Relaxed structures: Pnma GdAlO3(110) on Pna21 BeSiN2(010)

1 cell of GdAlO3(110) on 2 of BeSiN2(010), with [001] along [100]; the film is strained by +2.8% and −4.7% in the plane and +1.6% along its normal. The learned potential PET-MAD placed the film on the substrate, for up to three pairs of terminations. DFT then relaxed up to 6 Å on each side of the interface, with the rest of the substrate held and the rest of the film rigid, and the same atoms of each slab alone.

The interface (18 Al, 24 Be, 18 Gd, 48 N, 54 O and 24 Si atoms), relaxed in r2SCAN+rVV10:
186
Lattice="0 4.9695 0 -9.3444 0 0 0 0 50.4" pbc="T T F"
N -8.76 2.895 6.937
N -4.087 2.895 6.937
N -6.373 4.52 7.003
N -1.701 4.52 7.003
Si -7.159 3.055 7.166
Si -2.487 3.055 7.166
Be -4.768 4.339 7.159
Be -0.096 4.339 7.159
Si -7.004 0.424 8.349
Si -2.332 0.424 8.349
Be -9.341 2.042 8.277
N -6.425 2.042 8.326
Be -4.668 2.042 8.277
N -1.753 2.042 8.326
N -8.75 0.374 8.377
N -4.078 0.374 8.377
N -8.775 2.905 9.829
N -4.103 2.905 9.829
Si -9.341 4.543 9.82
Si -4.669 4.543 9.82
N -6.42 4.585 9.794
N -1.748 4.585 9.794
Be -7.014 2.905 9.851
Be -2.342 2.905 9.851
N -8.78 0.425 11.222
Be -7.007 0.41 11.235
N -4.108 0.425 11.222
Be -2.335 0.41 11.235
Si -9.342 2.063 11.236
Si -4.669 2.063 11.236
N -6.418 2.091 11.253
N -1.746 2.091 11.253
N -8.754 2.878 12.654
Si -7.006 2.907 12.671
N -4.082 2.878 12.654
Si -2.333 2.907 12.671
N -6.444 4.547 12.689
N -1.772 4.547 12.689
Be -9.343 4.559 12.672
Be -4.671 4.559 12.672
N -8.754 0.394 14.123
Si -7.006 0.422 14.105
N -4.082 0.394 14.123
Si -2.333 0.422 14.105
Be -9.343 2.075 14.104
N -6.444 2.062 14.088
Be -4.671 2.075 14.104
N -1.772 2.062 14.088
Be -7.007 2.895 15.542
Be -2.335 2.895 15.542
Si -9.342 4.548 15.541
Si -4.669 4.548 15.541
N -6.418 4.576 15.523
N -1.746 4.576 15.523
N -8.78 2.907 15.558
N -4.108 2.907 15.558
N -8.78 0.422 16.957
Be -7.007 0.41 16.974
N -4.108 0.422 16.957
Be -2.335 0.41 16.974
Si -9.342 2.063 16.975
N -6.418 2.091 16.992
Si -4.669 2.063 16.975
N -1.746 2.091 16.992
N -8.761 2.877 18.401
Si -7.012 2.914 18.389
N -4.077 2.877 18.391
Si -2.328 2.905 18.42
N -1.763 4.547 18.435
Be -9.343 4.556 18.428
N -6.45 4.552 18.43
Be -4.67 4.556 18.407
Si -7.002 0.434 19.849
N -4.083 0.378 19.847
Si -2.329 0.426 19.841
N -6.442 2.071 19.773
Be -4.663 2.064 19.822
N -1.766 2.066 19.838
N -8.753 0.384 19.91
Be -0.01 2.066 19.861
Be -7.013 2.92 21.19
N -4.056 2.895 21.294
Si -9.341 4.53 21.345
Si -4.656 4.511 21.276
N -6.417 4.591 21.286
N -1.742 4.611 21.299
N -8.801 2.892 21.352
Be -2.326 2.927 21.388
N -6.375 2.135 22.433
Be -2.444 0.646 22.505
Be -7.031 0.679 22.629
Si -4.71 1.943 22.579
N -4.059 0.376 22.652
Si -0.113 1.989 22.7
N -8.765 0.392 22.777
N -1.777 2.11 22.826
O -8.779 2.496 24.179
O -4.51 2.493 24.158
Gd -6.717 3.345 24.243
O -6.657 0.546 24.326
Al -8.264 0.948 25.112
Al -3.762 3.475 25.321
O -2.761 4.818 25.645
Gd -0.841 3.437 25.726
O -0.542 1.232 26.148
O -5.325 3.768 26.154
O -8.127 4.38 26.152
Gd -5.175 1.038 26.27
O -7.246 1.942 26.289
O -3.026 2.338 26.462
Al -2.151 0.845 27.146
Al -6.87 3.397 27.293
O -1.27 4.341 27.892
Gd -8.612 0.798 28.07
O -3.79 0.508 28.162
O -5.643 2.378 28.339
O -6.473 4.877 28.298
O -8.335 3.011 28.427
Gd -3.526 3.264 28.573
O -1.491 1.87 28.658
Al -5.271 0.881 29.382
Al -0.587 3.361 29.386
O -8.998 4.825 30.128
Gd -6.997 3.447 30.253
O -2.191 3.747 30.42
O -4.067 1.89 30.494
O -4.909 4.351 30.49
O -6.727 1.279 30.584
Gd -1.969 0.976 30.737
O -9.278 2.331 30.852
Al -8.37 0.873 31.584
Al -3.697 3.356 31.585
O -7.46 4.384 32.317
Gd -5.428 0.767 32.433
O -0.668 0.467 32.586
O -2.485 2.365 32.681
O -3.329 4.825 32.675
O -5.204 2.967 32.75
Gd -0.398 3.267 32.917
O -7.743 1.889 33.043
Al -2.123 0.873 33.767
Al -6.795 3.356 33.767
O -5.849 4.825 34.493
Gd -3.848 3.447 34.618
O -8.386 3.747 34.785
O -3.578 1.279 34.948
O -0.918 1.89 34.859
O -1.76 4.351 34.854
Gd -8.164 0.976 35.102
O -6.129 2.331 35.217
Al -5.221 0.873 35.949
Al -0.548 3.356 35.95
O -4.31 4.384 36.681
Gd -2.279 0.767 36.797
O -6.863 0.467 36.95
O -8.681 2.365 37.045
O -0.179 4.825 37.04
O -2.055 2.967 37.115
Gd -6.593 3.267 37.282
O -4.594 1.889 37.408
Al -3.658 3.368 38.136
Al -8.306 0.873 38.16
O -2.724 4.871 38.835
Gd -0.733 3.466 38.924
O -5.264 3.758 39.095
O -7.055 1.841 39.164
O -7.986 4.319 39.22
Gd -4.97 0.963 39.439
O -0.43 1.303 39.387
O -2.967 2.393 39.609
Al -6.725 3.282 40.25
Al -2.064 0.933 40.369
O -1.155 4.396 41.02
O -3.671 0.517 41.313
Gd -8.438 0.649 41.258
O -5.465 2.293 41.332
O -6.409 4.756 41.295
O -8.163 2.783 41.421
Gd -3.463 3.299 41.702
O -1.493 1.979 41.945
Al -0.372 3.289 42.187
Al -5.275 0.696 42.399
O -8.85 4.345 43.242
Gd -6.759 3.371 43.321
O -4.711 4.159 43.279
O -6.474 1.289 43.56

The strained slab of Pnma GdAlO3(110) alone (18 Al, 18 Gd and 54 O atoms), relaxed in r2SCAN+rVV10:
90
Lattice="0 4.9695 0 -9.3444 0 0 0 0 33.6" pbc="T T F"
O -6.981 0.492 7.031
O -8.825 2.515 7.242
Gd -6.761 3.321 7.185
O -4.659 2.367 7.263
Al -8.258 1.034 8.143
Al -3.817 3.392 8.35
O -2.743 4.725 8.618
Gd -0.744 3.405 8.845
O -0.534 1.172 9.198
O -5.363 3.851 9.151
O -8.05 4.41 9.187
Gd -5.124 1.059 9.261
O -7.172 1.951 9.27
O -3.02 2.293 9.499
Al -2.141 0.802 10.175
Al -6.824 3.413 10.3
O -1.254 4.33 10.957
Gd -8.573 0.777 11.113
O -3.766 0.474 11.18
O -5.603 2.365 11.347
O -8.315 2.991 11.428
O -6.461 4.852 11.371
Gd -3.489 3.239 11.613
O -1.465 1.853 11.688
Al -5.243 0.86 12.402
Al -0.557 3.34 12.423
O -8.963 4.805 13.158
Gd -6.962 3.428 13.284
O -4.032 1.87 13.524
O -2.156 3.728 13.45
O -4.874 4.331 13.52
O -6.692 1.259 13.614
Gd -1.934 0.957 13.767
O -9.243 2.311 13.882
Al -8.335 0.854 14.614
Al -3.662 3.337 14.615
O -7.424 4.364 15.347
Gd -5.393 0.747 15.463
O -0.633 0.448 15.616
O -2.45 2.345 15.711
O -3.294 4.806 15.705
O -5.169 2.948 15.78
Gd -0.363 3.248 15.947
O -7.708 1.869 16.073
Al -2.088 0.854 16.797
Al -6.76 3.337 16.797
O -5.814 4.805 17.523
Gd -3.813 3.428 17.648
O -8.351 3.728 17.815
O -0.883 1.87 17.889
O -1.725 4.331 17.884
O -3.542 1.259 17.978
Gd -8.129 0.957 18.132
O -6.094 2.311 18.247
Al -5.186 0.854 18.979
Al -0.513 3.337 18.98
O -4.275 4.364 19.711
Gd -2.244 0.747 19.827
O -6.828 0.448 19.98
O -8.645 2.345 20.075
O -2.02 2.948 20.145
O -0.144 4.806 20.07
Gd -6.558 3.248 20.312
O -4.559 1.869 20.438
Al -8.271 0.854 21.19
Al -3.623 3.348 21.166
O -2.688 4.852 21.865
Gd -0.698 3.447 21.954
O -5.229 3.739 22.125
O -7.02 1.822 22.194
O -7.951 4.3 22.25
O -0.395 1.284 22.417
Gd -4.935 0.943 22.47
O -2.932 2.374 22.639
Al -6.69 3.263 23.28
Al -2.029 0.914 23.399
O -1.12 4.377 24.05
O -3.636 0.498 24.343
Gd -8.403 0.63 24.288
O -6.374 4.737 24.326
O -5.43 2.274 24.362
O -8.128 2.763 24.451
Gd -3.428 3.28 24.732
O -1.458 1.96 24.975
Al -0.337 3.269 25.217
Al -5.239 0.677 25.429
O -4.676 4.139 26.309
O -8.814 4.326 26.272
Gd -6.724 3.352 26.351
O -6.439 1.269 26.59

The interface (18 Al, 24 Be, 18 Gd, 48 N, 54 O and 24 Si atoms), relaxed in r2SCAN+rVV10:
186
Lattice="0 4.9695 0 -9.3444 0 0 0 0 50.4" pbc="T T F"
N -8.725 0.455 7.023
N -4.053 0.455 7.023
N -6.356 2.101 6.959
N -1.684 2.101 6.959
Si -7.089 0.672 7.212
Si -2.417 0.672 7.212
Be -4.794 1.942 7.167
Be -0.122 1.942 7.167
Be -6.993 2.931 8.313
Be -2.321 2.931 8.313
N -8.773 2.904 8.404
N -4.101 2.904 8.404
Si -9.334 4.538 8.366
Si -4.662 4.538 8.366
N -6.409 4.565 8.355
N -1.736 4.565 8.355
N -8.784 0.411 9.813
N -4.112 0.411 9.813
Si -9.341 2.058 9.838
Si -4.669 2.058 9.838
Be -7.01 0.413 9.872
Be -2.338 0.413 9.872
N -6.414 2.089 9.851
N -1.741 2.089 9.851
N -8.751 2.878 11.245
N -4.079 2.878 11.245
Si -7.006 2.907 11.259
Si -2.333 2.907 11.259
N -6.444 4.547 11.277
N -1.772 4.547 11.277
Be -9.343 4.559 11.26
Be -4.671 4.559 11.26
N -8.754 0.394 12.711
Si -7.006 0.422 12.693
N -4.082 0.394 12.711
Si -2.333 0.422 12.693
Be -9.343 2.075 12.692
N -6.444 2.062 12.676
Be -4.671 2.075 12.692
N -1.772 2.062 12.676
N -8.78 2.907 14.146
Be -7.007 2.895 14.13
N -4.108 2.907 14.146
Be -2.335 2.895 14.13
Si -9.342 4.548 14.129
Si -4.669 4.548 14.129
N -6.418 4.576 14.112
N -1.746 4.576 14.112
N -8.78 0.422 15.545
N -4.108 0.422 15.545
Be -7.007 0.41 15.562
Be -2.335 0.41 15.562
Si -9.342 2.063 15.563
N -6.418 2.091 15.58
Si -4.669 2.063 15.563
N -1.746 2.091 15.58
N -8.754 2.878 16.981
Si -7.006 2.907 16.998
N -4.082 2.878 16.981
Si -2.333 2.907 16.998
N -6.444 4.547 17.016
N -1.772 4.547 17.016
Be -9.343 4.559 16.999
Be -4.671 4.559 16.999
N -8.754 0.395 18.444
Si -7.001 0.426 18.432
Si -2.33 0.42 18.446
N -6.434 2.065 18.41
Be -4.667 2.074 18.435
N -1.775 2.063 18.417
Be -0.003 2.068 18.389
N -4.077 0.394 18.452
N -8.783 2.886 19.783
Be -6.987 2.905 19.848
Si -9.342 4.524 19.849
N -6.414 4.59 19.846
N -4.106 2.902 19.892
Be -2.352 2.904 19.87
Si -4.666 4.547 19.864
N -1.745 4.581 19.877
Si -0.016 2.028 21.164
N -8.796 0.396 21.292
N -4.09 0.415 21.307
N -6.393 2.129 21.324
Si -4.657 2.059 21.336
N -1.758 2.111 21.34
Be -2.328 0.445 21.43
Be -6.98 0.474 21.361
N -8.702 2.871 22.449
Be -4.814 4.432 22.526
Si -7.005 3.12 22.617
N -4.08 2.908 22.733
Si -2.378 3.031 22.698
Be -0.059 4.339 22.669
N -6.39 4.669 22.727
N -1.749 4.604 22.919
O -1.774 2.388 24.149
O -6.847 2.466 24.161
Gd -9.031 1.568 24.288
O -8.931 4.388 24.325
Al -1.262 3.997 25.011
Al -6.069 1.409 25.254
O -5.031 0.098 25.611
Gd -3.119 1.46 25.761
O -1.065 0.527 26.127
O -7.615 1.133 26.132
O -2.845 3.683 26.118
O -0.209 2.958 26.233
Gd -7.476 3.863 26.233
O -5.325 2.558 26.408
Al -4.453 4.05 27.109
Al -9.169 1.513 27.27
O -3.568 0.548 27.876
Gd -1.561 4.102 28.028
O -6.088 4.39 28.122
O -8.774 0.03 28.27
O -7.948 2.529 28.304
O -1.297 1.893 28.389
Gd -5.829 1.636 28.531
O -3.796 3.021 28.617
Al -7.572 4.021 29.349
Al -2.89 1.537 29.36
O -1.956 0.074 30.093
Gd -9.299 1.451 30.218
O -4.493 1.152 30.385
O -7.211 0.548 30.454
O -6.369 3.009 30.459
O -9.029 3.62 30.548
Gd -4.271 3.923 30.702
O -2.236 2.568 30.817
Al -5.999 1.542 31.55
Al -1.327 4.026 31.549
O -0.417 0.515 32.281
Gd -7.73 4.132 32.397
O -5.631 0.074 32.64
O -4.787 2.534 32.645
O -2.97 4.432 32.55
O -7.506 1.932 32.715
Gd -2.7 1.632 32.882
O -0.701 3.01 33.008
Al -9.097 1.542 33.732
Al -4.425 4.026 33.731
O -8.151 0.074 34.457
Gd -6.15 1.451 34.582
O -1.343 1.152 34.749
O -4.061 0.548 34.819
O -3.22 3.009 34.823
O -5.88 3.62 34.913
Gd -1.121 3.923 35.066
O -8.431 2.568 35.181
Al -2.85 1.542 35.914
Al -7.522 4.026 35.913
O -6.612 0.515 36.646
Gd -4.58 4.132 36.762
O -9.165 4.432 36.914
O -2.481 0.074 37.004
O -1.638 2.534 37.01
O -4.357 1.932 37.079
Gd -8.895 1.632 37.246
O -6.896 3.01 37.372
Al -5.96 1.531 38.1
Al -1.264 4.026 38.124
O -5.025 0.028 38.8
Gd -3.035 1.432 38.889
O -7.566 1.141 39.059
O -0.012 3.057 39.128
O -0.944 0.579 39.184
O -2.732 3.595 39.352
Gd -7.272 3.936 39.404
O -5.269 2.505 39.574
Al -9.027 1.616 40.215
Al -4.366 3.965 40.334
O -3.457 0.503 40.985
Gd -1.395 4.249 41.223
O -8.711 0.142 41.26
O -7.767 2.605 41.297
O -5.973 4.381 41.277
O -1.12 2.116 41.385
Gd -5.765 1.6 41.667
O -3.795 2.92 41.909
Al -2.674 1.61 42.152
Al -7.576 4.203 42.363
O -1.807 0.553 43.207
O -7.013 0.74 43.243
Gd -9.061 1.528 43.285
O -8.776 3.61 43.524

The interface (18 Al, 24 Be, 18 Gd, 48 N, 54 O and 24 Si atoms), relaxed in r2SCAN+rVV10:
186
Lattice="0 4.9695 0 -9.3444 0 0 0 0 50.4" pbc="T T F"
N -8.76 2.895 6.915
N -4.087 2.895 6.915
N -6.373 4.52 6.981
N -1.701 4.52 6.981
Si -7.159 3.055 7.144
Si -2.487 3.055 7.144
Be -4.768 4.339 7.137
Be -0.096 4.339 7.137
Si -7.004 0.424 8.327
Si -2.332 0.424 8.327
Be -9.341 2.042 8.255
N -6.425 2.042 8.304
Be -4.668 2.042 8.255
N -1.753 2.042 8.304
N -8.75 0.374 8.355
N -4.078 0.374 8.355
N -8.775 2.905 9.807
Be -7.014 2.905 9.828
N -4.103 2.905 9.807
Be -2.342 2.905 9.828
Si -9.341 4.543 9.797
Si -4.669 4.543 9.797
N -6.42 4.585 9.772
N -1.748 4.585 9.772
N -8.78 0.425 11.2
Be -7.007 0.41 11.213
N -4.108 0.425 11.2
Be -2.335 0.41 11.213
Si -9.342 2.063 11.214
N -6.418 2.091 11.231
Si -4.669 2.063 11.214
N -1.746 2.091 11.231
N -8.754 2.878 12.632
Si -7.006 2.907 12.649
N -4.082 2.878 12.632
Si -2.333 2.907 12.649
N -6.444 4.547 12.667
N -1.772 4.547 12.667
Be -9.343 4.559 12.65
Be -4.671 4.559 12.65
N -8.754 0.394 14.1
Si -7.006 0.422 14.083
N -4.082 0.394 14.1
Si -2.333 0.422 14.083
Be -9.343 2.075 14.082
N -6.444 2.062 14.065
Be -4.671 2.075 14.082
N -1.772 2.062 14.065
N -8.78 2.907 15.536
Be -7.007 2.895 15.52
N -4.108 2.907 15.536
Be -2.335 2.895 15.52
Si -9.342 4.548 15.518
Si -4.669 4.548 15.518
N -6.418 4.576 15.501
N -1.746 4.576 15.501
N -8.78 0.422 16.935
N -4.108 0.422 16.935
Be -7.007 0.41 16.951
Be -2.335 0.41 16.951
Si -9.342 2.063 16.952
N -6.418 2.091 16.97
Si -4.669 2.063 16.952
N -1.746 2.091 16.97
N -8.766 2.869 18.39
Si -7.017 2.908 18.37
N -4.072 2.885 18.356
Si -2.325 2.911 18.397
N -6.451 4.545 18.395
Be -9.34 4.552 18.411
Be -4.673 4.559 18.374
N -1.761 4.553 18.417
Si -7.005 0.418 19.818
N -4.082 0.398 19.799
Si -2.331 0.439 19.816
N -6.452 2.058 19.751
Be -4.669 2.077 19.766
N -1.763 2.081 19.839
N -8.754 0.363 19.89
Be -0.004 2.048 19.872
Be -7.025 2.887 21.202
N -4.048 2.926 21.191
N -6.412 4.549 21.228
Si -4.659 4.535 21.226
Be -2.332 2.973 21.326
Si -9.328 4.524 21.344
N -1.736 4.641 21.287
N -8.836 2.866 21.403
N -6.374 2.048 22.411
Be -2.438 0.671 22.471
Si -4.697 1.986 22.469
N -4.024 0.432 22.572
Be -6.999 0.539 22.596
N -8.763 0.372 22.75
Si -0.07 1.973 22.815
N -1.795 2.173 22.977
O -4.339 2.701 23.927
O -6.576 0.252 24.228
O -8.771 2.306 24.327
Gd -6.561 2.887 24.433
Al -2.746 2.831 24.601
Al -8.204 0.43 25.119
O -3.005 4.271 25.809
O -0.422 0.073 25.902
Gd -5.014 0.327 25.982
O -2.334 1.895 26.057
O -7.479 4.041 26.17
O -5.192 2.524 26.271
O -7.545 1.533 26.454
Gd -0.17 2.833 26.45
Al -1.885 0.365 26.966
Al -6.638 2.885 27.372
Gd -3.616 2.927 27.909
O -5.663 4.324 27.96
O -3.462 0.676 28.176
O -1.515 3.868 28.18
O -0.774 1.366 28.257
O -8.198 3.156 28.376
Gd -7.996 0.427 28.475
O -5.945 1.796 28.682
Al -5.043 0.331 29.383
Al -0.372 2.808 29.39
O -4.113 3.839 30.079
Gd -2.112 0.247 30.205
O -8.527 1.804 30.446
O -0.024 4.313 30.441
O -6.65 4.917 30.371
O -1.842 2.415 30.535
Gd -6.428 2.718 30.688
O -4.393 1.363 30.803
Al -8.157 0.338 31.536
Al -3.485 2.821 31.536
O -2.574 4.28 32.268
Gd -0.543 2.928 32.384
O -5.127 3.227 32.537
O -6.945 1.329 32.632
O -7.788 3.839 32.626
O -0.319 0.727 32.701
Gd -4.857 0.427 32.869
O -2.858 1.805 32.994
Al -1.91 0.338 33.718
Al -6.583 2.821 33.718
O -0.964 3.839 34.444
Gd -8.307 0.247 34.569
O -3.501 4.917 34.736
O -5.377 1.804 34.81
O -6.219 4.313 34.805
O -8.037 2.415 34.9
Gd -3.279 2.718 35.053
O -1.244 1.363 35.168
Al -5.007 0.338 35.901
Al -0.336 2.821 35.9
O -8.769 4.28 36.632
Gd -6.738 2.928 36.748
O -1.978 3.227 36.901
O -3.795 1.329 36.996
O -4.639 3.839 36.991
O -6.514 0.727 37.066
Gd -1.708 0.427 37.233
O -9.053 1.805 37.359
Al -8.128 0.332 38.082
Al -3.434 2.821 38.112
O -7.189 3.833 38.721
Gd -5.143 0.258 38.869
O -0.408 4.899 39.061
O -2.249 1.798 39.203
O -4.934 2.43 39.239
O -3.079 4.296 39.215
Gd -0.188 2.73 39.336
O -7.48 1.366 39.529
Al -6.552 2.858 40.158
Al -1.901 0.335 40.4
O -5.716 4.36 40.85
O -8.177 3.344 41.139
Gd -3.63 2.915 41.158
O -0.576 1.315 41.325
O -1.513 3.755 41.394
O -3.435 0.757 41.495
Gd -7.825 0.52 41.58
O -5.935 1.88 41.678
Al -0.253 2.825 42.196
Al -4.985 0.22 42.298
O -4.399 3.649 43.085
O -6.471 0.206 43.425
O -8.588 2.543 43.56
Gd -6.439 2.878 43.593

The strained slab of Pnma GdAlO3(110) alone (18 Al, 18 Gd and 54 O atoms), relaxed in r2SCAN+rVV10:
90
Lattice="0 4.9695 0 -9.3444 0 0 0 0 33.6" pbc="T T F"
Gd -6.671 2.782 6.88
O -4.487 3.015 6.872
O -6.647 0.384 7.055
O -8.722 1.936 7.378
Al -8.134 0.421 8.18
Al -3.527 2.788 8.263
O -7.247 3.756 8.834
Gd -5.289 0.153 8.942
O -0.342 4.904 9.027
O -2.321 1.828 9.095
O -3.173 4.274 9.15
O -4.997 2.345 9.305
Gd -0.17 2.695 9.32
O -7.4 1.279 9.606
Al -1.898 0.305 10.095
Al -6.599 2.764 10.335
O -5.695 4.24 10.985
Gd -3.607 2.874 11.156
O -0.771 1.333 11.3
O -8.205 3.136 11.28
O -1.524 3.828 11.292
O -3.43 0.665 11.397
Gd -8.021 0.384 11.607
O -5.933 1.765 11.746
Al -5.031 0.307 12.426
Al -0.372 2.794 12.399
O -4.105 3.816 13.153
Gd -2.104 0.223 13.278
O -6.642 4.893 13.445
O -8.518 1.781 13.519
O -0.015 4.29 13.514
O -1.833 2.392 13.608
Gd -6.42 2.695 13.762
O -4.385 1.34 13.877
Al -8.148 0.315 14.61
Al -3.476 2.798 14.609
O -2.566 4.256 15.341
Gd -0.534 2.904 15.457
O -5.119 3.204 15.61
O -6.936 1.306 15.705
O -7.78 3.815 15.7
O -0.311 0.704 15.775
Gd -4.849 0.404 15.942
O -2.85 1.782 16.068
Al -1.901 0.315 16.792
Al -6.574 2.798 16.791
O -0.955 3.816 17.517
Gd -8.299 0.223 17.642
O -3.492 4.893 17.809
O -5.369 1.781 17.883
O -6.211 4.29 17.879
O -8.028 2.392 17.973
Gd -3.27 2.695 18.126
O -1.236 1.34 18.241
Al -4.999 0.315 18.974
Al -0.327 2.798 18.973
O -8.761 4.256 19.706
Gd -6.729 2.904 19.822
O -1.97 3.204 19.974
O -6.506 0.704 20.139
O -3.787 1.306 20.07
O -4.63 3.815 20.064
Gd -1.699 0.404 20.306
O -9.045 1.782 20.432
Al -8.12 0.308 21.155
Al -3.426 2.797 21.185
O -7.181 3.81 21.794
Gd -5.135 0.235 21.942
O -0.4 4.875 22.134
O -2.24 1.774 22.277
O -4.926 2.407 22.312
O -3.07 4.273 22.288
Gd -0.18 2.707 22.409
O -7.472 1.343 22.603
Al -6.543 2.835 23.231
Al -1.892 0.311 23.473
O -5.707 4.337 23.924
Gd -3.622 2.892 24.231
O -8.168 3.32 24.213
O -0.567 1.292 24.398
O -1.505 3.732 24.468
O -3.426 0.733 24.568
Gd -7.817 0.497 24.653
O -5.927 1.857 24.751
Al -0.245 2.802 25.269
Al -4.976 0.196 25.371
O -4.391 3.625 26.158
O -6.463 0.183 26.498
O -8.579 2.52 26.633
Gd -6.431 2.855 26.666
